Relaxed structures: P42/mnm MoO2(100) on P21/c La2SiO5(10-1)

11 cells of MoO2(100) on 2 of La2SiO5(10-1), with [012] along [010]; the film is strained by +2.7% and −3.2% in the plane and +0.3% along its normal. The learned potential PET-MAD placed the film on the substrate, for up to three pairs of terminations. DFT then relaxed up to 6 Å on each side of the interface, with the rest of the substrate held and the rest of the film rigid, and the same atoms of each slab alone.

The strained slab of P42/mnm MoO2(100) alone (55 Mo and 110 O atoms), relaxed in r2SCAN+rVV10:
165
Lattice="7.5015 0 0 0 19.363 0 0 0 25.6" pbc="T T F"
O 1.082 2.173 6.649
O 3.128 3.99 6.715
O 5.121 5.715 6.694
O 7.238 7.485 6.694
O 1.715 9.223 6.7
O 3.826 11.009 6.697
O 5.804 12.746 6.7
O 0.418 14.529 6.697
O 2.377 16.283 6.709
O 4.527 18.017 6.655
O 6.444 0.517 6.759
Mo 0.269 1.093 8.013
Mo 2.32 2.785 7.989
Mo 6.407 6.32 7.975
Mo 2.997 9.839 7.978
Mo 7.087 13.359 7.978
Mo 3.689 16.883 7.969
Mo 5.688 18.64 8.041
Mo 4.327 4.609 8.071
Mo 0.922 8.109 8.07
Mo 5.017 11.631 8.071
Mo 1.6 15.154 8.074
O 2.138 0.96 8.69
O 4.182 2.763 8.731
O 6.214 4.503 8.711
O 0.765 6.253 8.697
O 2.814 8.028 8.718
O 4.858 9.773 8.691
O 6.911 11.548 8.715
O 1.447 13.294 8.69
O 3.494 15.079 8.727
O 5.543 16.791 8.689
O 0.08 18.625 8.72
O 4.779 0.221 9.323
O 6.832 1.974 9.32
O 1.407 3.686 9.302
O 5.511 7.204 9.311
O 2.106 10.728 9.31
O 6.202 14.249 9.315
O 2.791 17.783 9.296
O 3.371 5.534 9.367
O 7.47 9.057 9.367
O 4.06 12.579 9.364
O 0.653 16.108 9.355
Mo 2.93 0.137 10.393
Mo 5.05 1.96 10.403
Mo 7.145 3.751 10.396
Mo 1.527 5.389 10.394
Mo 3.786 7.3 10.398
Mo 5.618 8.906 10.393
Mo 0.383 10.82 10.395
Mo 2.21 12.429 10.392
Mo 4.476 14.343 10.396
Mo 6.307 15.952 10.395
Mo 1.064 17.869 10.39
O 1.919 7.153 11.321
O 6.017 10.67 11.317
O 2.608 14.191 11.317
O 6.7 17.721 11.316
O 1.195 0.177 11.4
O 3.264 1.897 11.354
O 5.315 3.671 11.365
O 7.324 5.449 11.397
O 3.915 8.98 11.401
O 0.504 12.501 11.401
O 4.599 16.019 11.403
O 5.972 1.019 11.778
O 0.528 2.781 11.793
O 2.546 4.529 11.777
O 4.628 6.305 11.797
O 6.642 8.054 11.785
O 1.22 9.822 11.793
O 3.232 11.575 11.785
O 5.313 13.339 11.792
O 7.327 15.096 11.786
O 1.903 16.86 11.782
O 3.925 18.618 11.786
Mo 0.24 1.075 12.828
Mo 2.285 2.835 12.828
Mo 4.331 4.596 12.828
Mo 6.377 6.356 12.828
Mo 0.922 8.116 12.828
Mo 2.967 9.876 12.828
Mo 5.013 11.637 12.828
Mo 7.059 13.397 12.828
Mo 1.603 15.157 12.828
Mo 3.649 16.918 12.828
Mo 5.695 18.678 12.828
O 1.984 1.161 13.917
O 4.03 2.922 13.917
O 6.076 4.682 13.917
O 0.62 6.442 13.917
O 2.666 8.203 13.917
O 4.712 9.963 13.917
O 6.758 11.723 13.917
O 1.302 13.483 13.917
O 3.348 15.244 13.917
O 5.394 17.004 13.917
O 7.44 18.764 13.917
O 4.702 0.263 14.251
O 6.748 2.023 14.251
O 1.293 3.783 14.251
O 3.339 5.543 14.251
O 5.385 7.304 14.251
O 7.43 9.064 14.251
O 1.975 10.824 14.251
O 4.021 12.585 14.251
O 6.066 14.345 14.251
O 0.611 16.105 14.251
O 2.657 17.865 14.251
Mo 2.949 0.197 15.253
Mo 4.995 1.957 15.253
Mo 7.041 3.717 15.253
Mo 1.585 5.478 15.253
Mo 3.631 7.238 15.253
Mo 5.677 8.998 15.253
Mo 0.221 10.759 15.253
Mo 2.267 12.519 15.253
Mo 4.313 14.279 15.253
Mo 6.359 16.039 15.253
Mo 0.903 17.8 15.253
O 1.222 0.102 16.419
O 3.268 1.862 16.419
O 5.314 3.622 16.419
O 7.359 5.382 16.419
O 1.904 7.143 16.419
O 3.95 8.903 16.419
O 5.995 10.663 16.419
O 0.54 12.424 16.419
O 2.586 14.184 16.419
O 4.632 15.944 16.419
O 6.678 17.704 16.419
O 5.954 1.054 16.819
O 0.498 2.815 16.819
O 2.544 4.575 16.819
O 4.59 6.335 16.819
O 6.636 8.095 16.819
O 1.18 9.856 16.819
O 3.226 11.616 16.819
O 5.272 13.376 16.819
O 7.318 15.136 16.819
O 1.862 16.897 16.819
O 3.908 18.657 16.819
Mo 0.255 1.067 17.677
Mo 2.301 2.827 17.677
Mo 4.347 4.587 17.677
Mo 6.393 6.347 17.677
Mo 0.937 8.108 17.677
Mo 2.983 9.868 17.677
Mo 5.029 11.628 17.677
Mo 7.075 13.388 17.677
Mo 1.619 15.149 17.677
Mo 3.665 16.909 17.677
Mo 5.711 18.669 17.677
O 6.844 0.051 19.018
O 1.388 1.811 19.018
O 3.434 3.571 19.018
O 5.48 5.332 19.018
O 0.025 7.092 19.018
O 2.07 8.852 19.018
O 4.116 10.612 19.018
O 6.162 12.373 19.018
O 0.706 14.133 19.018
O 2.752 15.893 19.018
O 4.798 17.654 19.018
